Relaxed crystal structures

Cd4OS3 (Pmn21), relaxed in r2SCAN+rVV10:
{"group": "Pmn2_1", "cell": {"a": 7.99, "b": 6.928, "c": 6.476}, "sites": [["Cd", "2a", 0, 0.1258, 0], ["Cd", "2a", 0, 0.8209, 0.4492], ["Cd", "4b", 0.2285, 0.6793, 0.0028], ["O", "2a", 0, 0.8262, 0.1103], ["S", "2a", 0, 0.1543, 0.6093], ["S", "4b", 0.2463, 0.3295, 0.1122]]}

NaLi2AsO4 (Pmn21), relaxed in r2SCAN+rVV10:
{"group": "Pmn2_1", "cell": {"a": 7.008, "b": 5.127, "c": 4.993}, "sites": [["Na", "2a", 0, 0.2195, 0], ["Li", "4b", 0.2495, 0.3194, 0.4845], ["As", "2a", 0, 0.8118, 0.4737], ["O", "2a", 0, 0.1377, 0.5373], ["O", "2a", 0, 0.7697, 0.136], ["O", "4b", 0.1981, 0.6734, 0.6032]]}
